Relaxed structures: Li on Cd2SeTe(001)

The contact is strained to fit the semiconductor's face, in one or more orientations, and the learned potential PET-MAD chose the terminations. DFT then relaxed each cell, with the semiconductor's middle held.

A periodic cell with two interfaces (Cd36Li54Se20Te24), relaxed in r2SCAN:
134
Lattice="9.0005 0 0 0 9.0015 0 -2.1846 0.4971 42.2644" pbc="T T T"
Cd 2.25 2.25 0
Cd 6.75 2.25 0
Cd 2.25 6.751 0
Cd 6.75 6.751 0
Te 0 2.25 1.693
Te 4.5 2.25 1.693
Te 0 6.751 1.693
Te 4.5 6.751 1.693
Cd 0 4.501 3.385
Cd 4.5 4.501 3.385
Cd 0 9.002 3.385
Cd 4.5 9.002 3.385
Se 2.25 4.501 4.854
Se 6.75 4.501 4.854
Se 2.25 9.002 4.854
Se 6.75 9.002 4.854
Cd 2.25 2.25 6.324
Cd 6.75 2.25 6.324
Cd 2.25 6.751 6.324
Cd 6.75 6.751 6.324
Te 4.52 6.85 8.046
Te 4.495 2.176 8.101
Te 0.007 2.277 8.142
Te -0.008 6.646 8.129
Cd 4.717 4.525 9.627
Li 2.297 6.761 9.805
Cd -0.165 8.955 9.766
Cd -0.182 4.437 10.048
Cd 4.747 8.99 9.956
Li 2.218 2.208 10.159
Se 2.401 4.583 11.162
Se 2.283 8.871 11.267
Se 6.584 4.629 11.423
Se 6.864 9.044 11.499
Li 6.962 2.357 12.418
Li 2.102 6.645 12.747
Li 6.442 6.828 12.688
Li 0.236 0.169 12.975
Li 4.463 4.333 13.085
Cd 0.879 3.027 13.153
Li 3.527 0.569 13.906
Te -0.318 6.657 14.28
Te 4.157 6.707 14.595
Te 5.501 2.347 14.772
Li 7.791 4.016 14.943
Li 7.252 9.071 15.246
Li 1.802 5.151 15.461
Cd 0.778 1.918 15.642
Li 1.56 8.119 15.602
Li 4.788 4.465 16.415
Li 7.093 2.147 17.039
Li 8.081 6.587 16.985
Li 4.094 8.069 17.005
Cd 2.998 1.939 17.286
Li 0.747 3.85 17.902
Li 0.423 0.446 17.993
Te 1.684 6.71 18.015
Te 6.641 8.664 18.108
Te 6.947 4.473 18.387
Li 4.654 0.633 19.648
Li 5.785 6.556 19.768
Li -0.217 5.971 19.931
Cd 2.258 2.36 20.032
Li 2.767 5.24 20.014
Li 5.066 3.402 20.118
Li 2.015 8.453 20.137
Li -0.702 2.79 20.218
Li 7.691 8.86 20.629
Li 0.649 1.264 22.275
Li 6.981 4.699 22.27
Li 4.172 7.164 22.291
Li 3.642 1.209 22.363
Li 1.159 4.121 22.448
Li 0.592 7.203 22.619
Li 3.906 4.111 22.858
Li 6.391 1.711 23.002
Li 6.961 7.464 23.441
Se 2.423 6.004 23.713
Se 2.12 2.299 24.062
Se 4.986 8.815 24.101
Li 2.459 8.588 24.519
Li -0.33 2.725 24.729
Cd 6.223 3.956 24.759
Li 0.057 5.685 24.894
Li 4.647 6.458 24.961
Te -0.201 8.333 25.374
Li 4.158 1.791 25.519
Li 2.578 4.394 25.592
Li 6.589 0.662 25.982
Li 1.163 1.539 26.484
Te 0.297 4.129 27.141
Te 4.787 5.155 27.357
Li -1.341 6.488 27.577
Li 1.505 7.759 27.552
Se 3.123 0.824 27.741
Li 6.8 3.187 27.992
Li 4.534 7.81 28.32
Li 2.745 3.352 28.371
Cd 6.993 0.381 28.874
Li 1.581 0.795 29.829
Te 0.15 7.427 29.875
Li 4.507 1.268 30.028
Li 0.17 4.597 29.966
Li 4.773 4.839 30.242
Cd 2.962 7.254 30.745
Cd 5.68 7.626 30.815
Te 6.877 3.069 30.934
Te 2.446 3.195 31.14
Li 0.076 2.778 32.703
Cd 6.715 5.707 32.667
Li 4.715 2.801 32.818
Cd 6.93 8.735 32.966
Cd 2.312 5.683 33.146
Cd 2.429 8.558 33.169
Se 0.116 0.544 34.342
Se 4.643 0.565 34.428
Se -0.064 4.975 34.353
Se 4.62 4.947 34.469
Cd 0.066 2.748 35.94
Cd 4.566 2.748 35.94
Cd 0.066 7.248 35.94
Cd 4.566 7.248 35.94
Te 2.316 2.748 37.633
Te 6.816 2.748 37.633
Te 2.316 7.248 37.633
Te 6.816 7.248 37.633
Cd 2.316 0.497 39.325
Cd 6.816 0.497 39.325
Cd 2.316 4.998 39.325
Cd 6.816 4.998 39.325
Se 0.066 0.497 40.794
Se 4.566 0.497 40.794
Se 0.066 4.998 40.794
Se 4.566 4.998 40.794

A periodic cell with two interfaces (Cd45Li72Se28Te26), relaxed in r2SCAN:
171
Lattice="-9.0005 4.5008 0 -4.5002 -9.0015 0 1.8438 3.5634 42.1663" pbc="T T T"
Cd -6.75 -6.751 0
Cd -11.251 -2.25 0
Cd -6.75 -2.25 0
Cd -2.25 -2.25 0
Cd -6.75 2.25 0
Te -4.5 -6.751 1.693
Te -9.001 -2.25 1.693
Te -4.5 -2.25 1.693
Te -9.001 2.25 1.693
Te -4.5 2.25 1.693
Cd -9.001 -4.501 3.385
Cd -4.5 -4.501 3.385
Cd -9.001 0 3.385
Cd -4.5 0 3.385
Cd 0 0 3.385
Se -11.251 -4.501 4.854
Se -6.75 -4.501 4.854
Se -2.25 -4.501 4.854
Se -6.75 0 4.854
Se -2.25 0 4.854
Cd -6.75 -6.751 6.324
Cd -11.251 -2.25 6.324
Cd -6.75 -2.25 6.324
Cd -2.25 -2.25 6.324
Cd -6.75 2.25 6.324
Te -4.521 -2.297 8.022
Te -4.482 2.393 8.005
Te -4.58 -6.437 8.097
Te -8.993 2.083 8.105
Te -8.954 -2.294 8.156
Cd -0.29 0.094 9.361
Cd -4.616 0.053 9.567
Li -11.281 -2.197 9.674
Li -6.57 2.51 9.709
Li -2.263 -2.594 9.807
Cd -8.358 -4.541 10.096
Cd -5.135 -4.025 10.317
Se -2.407 -0.346 11.013
Se -7.019 4.599 11.029
Se -2.342 -4.658 11.177
Cd -8.572 -1.443 11.171
Se -6.612 0.547 11.328
Li -2.095 2.195 11.408
Li -8.428 2.375 11.614
Cd -6.99 -3.755 12.444
Li -11.55 -2.196 12.566
Li -9.645 -4.602 12.77
Li -5.213 -1.05 12.761
Li -4.376 -4.61 13.018
Li -1.768 -3.522 13.257
Li -8.044 4.581 13.317
Se -5.038 -6.976 13.387
Li -1.877 -0.11 13.481
Li -7.077 1.004 13.911
Cd -8.331 -1.705 14.041
Se -9.084 2.554 14.011
Li -7.065 -6.105 14.429
Te -4.273 0.71 14.962
Se -3.322 -3.891 15.154
Te -10.708 -3.622 15.26
Cd -6.325 -3.58 15.422
Li -3.911 -6.296 15.504
Li -9.83 0.963 15.88
Li -5.337 2.926 16.036
Li -8.683 3.947 16.069
Li -3.876 -1.7 16.21
Cd -7.419 -0.604 16.441
Li -8.588 -3.396 16.959
Li -2.565 0.873 17.326
Li -3.809 -4.175 17.582
Li -6.716 -5.142 17.76
Te -1.511 -1.729 17.902
Li -5.461 0.45 17.981
Cd -6.1 -2.436 18.233
Te -4.738 -6.824 18.33
Li -11.037 -3.05 18.468
Li -7.986 1.826 18.595
Te -4.742 3.099 18.675
Li -8.42 -0.972 18.966
Li -3.637 -1.525 19.62
Li -0.699 -0.139 19.925
Li -10.713 0.758 19.915
Li -8.273 -3.77 20.106
Li -5.067 -4.078 20.356
Li -2.395 2.399 20.396
Li -5.276 1.488 20.772
Li -3.662 -6.584 20.919
Li -6.188 -1.501 20.892
Li -6.841 4.084 21.289
Li -9.733 -1.659 21.503
Li -7.791 0.691 21.485
Li -9.743 2.33 22.047
Li -3.115 0.02 22.114
Li -2.575 -4.516 22.941
Li -5.822 -5.216 23.05
Li -4.574 3.445 22.955
Li -4.318 -2.252 23.079
Li -0.222 0.51 23.077
Li -7.52 -2.763 23.16
Cd -5.569 0.297 23.363
Cd -7.355 2.652 23.718
Cd -8.623 -0.29 23.826
Li -10.947 -3.162 23.911
Li -3.14 1.626 24.467
Se -7.609 -4.744 24.833
Li -1.459 -1.963 24.781
Se -3.502 -3.5 25.073
Li -3.871 -0.949 25.672
Li -8.748 -2.644 25.754
Li -10.621 -0.461 25.797
Li -6.526 -0.552 25.885
Li -5.45 3.596 26.04
Li -8.137 4.229 25.99
Li -4.286 -6.225 26.102
Li -5.728 -3.568 26.05
Cd -8.328 1.416 26.151
Te -1.621 0.477 26.444
Se -6.626 6.106 26.488
Li -2.57 3.065 26.959
Li -3.523 -2.977 27.848
Se -5.128 -1.017 27.916
Cd -8.732 -0.858 27.892
Se -5.088 -5.006 28.186
Li -6.338 1.294 28.294
Se -4.581 3.111 28.388
Li -3.499 0.778 28.457
Li -6.714 -2.817 28.562
Li -5.335 5.501 28.697
Li -11.622 -1.031 29.001
Li -0.459 1.491 29.029
Li -9.39 1.447 29.38
Li -2.482 3.613 29.731
Li -5.02 -1.444 30.458
Li -4.93 2.469 30.74
Te -2.7 -3.027 30.807
Te -7.195 5.807 30.94
Te -7.235 1.179 31.028
Te -2.53 1.225 31.148
Te -7.251 -3.111 31.227
Cd -2.667 -5.22 32.552
Li -0.304 1.303 32.712
Cd -7.214 3.385 32.739
Li -5.036 5.883 32.665
Cd -2.662 -1.124 32.89
Cd -2.548 3.613 32.901
Cd -7.185 -0.825 33
Se -4.922 3.609 34.219
Se -9.53 -0.956 34.268
Se -0.279 3.517 34.27
Se -9.387 3.595 34.29
Se -4.899 -0.938 34.35
Cd -4.907 -3.188 35.842
Cd -9.407 1.313 35.842
Cd -4.907 1.313 35.842
Cd -0.406 1.313 35.842
Cd -4.907 5.814 35.842
Te -7.157 -3.188 37.535
Te -2.656 -3.188 37.535
Te -7.157 1.313 37.535
Te -2.656 1.313 37.535
Te -7.157 5.814 37.535
Cd -11.657 -0.937 39.227
Cd -7.157 -0.937 39.227
Cd -2.656 -0.937 39.227
Cd -7.157 3.563 39.227
Cd -2.656 3.563 39.227
Se -9.407 -0.937 40.696
Se -4.907 -0.937 40.696
Se -9.407 3.563 40.696
Se -4.907 3.563 40.696
Se -0.406 3.563 40.696

A periodic cell with two interfaces (Cd27Li35Se15Te19), relaxed in r2SCAN:
96
Lattice="4.5002 4.5008 0 -9.0005 4.5008 0 2.0354 -0.9035 41.8271" pbc="T T T"
Cd -2.25 2.25 0
Cd 2.25 2.25 0
Cd -2.25 6.751 0
Te 0 2.25 1.693
Te -4.5 6.751 1.693
Te 0 6.751 1.693
Cd -4.5 4.501 3.385
Cd 0 4.501 3.385
Cd 4.5 4.501 3.385
Se -6.75 4.501 4.854
Se -2.25 4.501 4.854
Se 2.25 4.501 4.854
Cd -2.25 2.25 6.324
Cd 2.25 2.25 6.324
Cd -2.25 6.751 6.324
Te 0.012 2.546 7.936
Te -4.485 2.272 8.066
Te -4.466 6.856 8.086
Cd 0.158 0.346 9.751
Cd -5.048 4.498 9.785
Li -2.182 2.282 9.881
Cd 0.086 4.616 10.025
Li -3.025 6.799 10.799
Se -2.342 4.389 11.186
Cd 2.483 4.379 11.432
Cd -6.935 5.099 11.79
Se -4.991 6.958 12.456
Li -0.535 4.542 13.067
Li -3.822 4.813 13.155
Te 0.212 2.062 14.016
Cd 1.873 5.686 14.013
Te -5.809 3.384 14.331
Li -4.067 8.361 14.326
Li -6.165 6.199 14.499
Li 1.255 3.602 16.161
Li 0.307 6.628 16.192
Se 3.797 3.005 16.424
Li -1.156 1.275 16.469
Li -2.738 6.984 16.488
Li -4.862 4.977 16.616
Te -2.165 4.203 16.745
Li 4.29 3.647 18.759
Te -6.227 3.906 18.765
Te 1.526 4.901 18.854
Li -3.266 3.163 19.014
Li -1.259 5.543 18.952
Li 1.653 1.977 19.682
Li -4.855 5.175 20.843
Li -1.469 1.248 21.034
Li -2.605 7.621 21.134
Li 0.272 4.152 21.201
Li -2.989 3.405 22.527
Li 2.356 2.533 22.815
Cd -3.785 6.217 23.128
Li 0.13 0.08 23.183
Li -1.01 5.841 23.325
Te 1.713 5.245 23.65
Li -5.926 4.345 23.706
Li -0.404 2.938 23.863
Se 1.426 1.353 24.885
Cd -2.712 4.388 25.112
Cd -2.839 7.325 25.842
Li 1.794 3.513 26.139
Li -5.339 5.97 26.086
Li -0.329 5.537 26.198
Li -0.521 1.395 26.412
Te -4.618 3.593 27.33
Se 3.928 3.622 27.568
Se -0.121 3.56 27.834
Li -2.348 3.631 28.883
Li 1.981 3.569 29.129
Li -4.704 5.99 29.058
Li -0.118 1.19 29.167
Li -0.209 5.819 29.187
Te -2.488 5.858 30.689
Te 2.093 1.319 30.835
Te -2.435 1.371 30.824
Li -0.177 1.359 32.352
Cd 2.057 3.569 32.522
Cd -2.554 3.74 32.465
Cd -2.332 7.992 32.454
Se -4.7 3.592 34.045
Se -0.24 3.559 33.96
Se 4.346 3.646 33.957
Cd -0.215 1.347 35.503
Cd -4.715 5.848 35.503
Cd -0.215 5.848 35.503
Te -2.465 1.347 37.196
Te 2.035 1.347 37.196
Te -2.465 5.848 37.196
Cd -6.965 3.597 38.887
Cd -2.465 3.597 38.887
Cd 2.035 3.597 38.887
Se -4.715 3.597 40.357
Se -0.215 3.597 40.357
Se 4.285 3.597 40.357
